Relaxed crystal structures

Ba2YVO6 (Cmc21), relaxed in r2SCAN:
{"group": "Cmc2_1", "cell": {"a": 10.04, "b": 12.24, "c": 5.67}, "sites": [["Ba", "8b", 0.3027, 0.1027, 0.75], ["Y", "4a", 0, 0.0802, 0.2135], ["V", "4a", 0, 0.7132, 0.2991], ["O", "8b", 0.1385, -0.0139, -0.022], ["O", "8b", 0.3679, 0.2673, 0.4511], ["O", "4a", 0, 0.575, 0.3546], ["O", "4a", 0, 0.7405, 0.0016]]}

Ba2CeTaO6 (C2/m), relaxed in r2SCAN:
{"group": "I2/m", "cell": {"a": 6.132, "b": 6.071, "c": 8.574, "beta": 90.46}, "sites": [["Ba", "4i", 0.505, 0, 0.2485], ["Ce", "2a", 0, 0, 0], ["Ta", "2c", 0, 0, 0.5], ["O", "4i", 0.0651, 0, 0.2717], ["O", "8j", 0.273, 0.2682, -0.0352]]}

Ba2LaTaO6 (Cmc21), relaxed in r2SCAN:
{"group": "Cmc2_1", "cell": {"a": 10.159, "b": 12.572, "c": 5.999}, "sites": [["Ba", "8b", 0.3018, 0.1013, 0.75], ["La", "4a", 0, 0.0878, 0.2266], ["Ta", "4a", 0, 0.7023, 0.2876], ["O", "8b", 0.1426, -0.01, -0.0134], ["O", "8b", 0.3583, 0.2599, 0.4384], ["O", "4a", 0, 0.559, 0.361], ["O", "4a", 0, 0.7267, -0.0205]]}
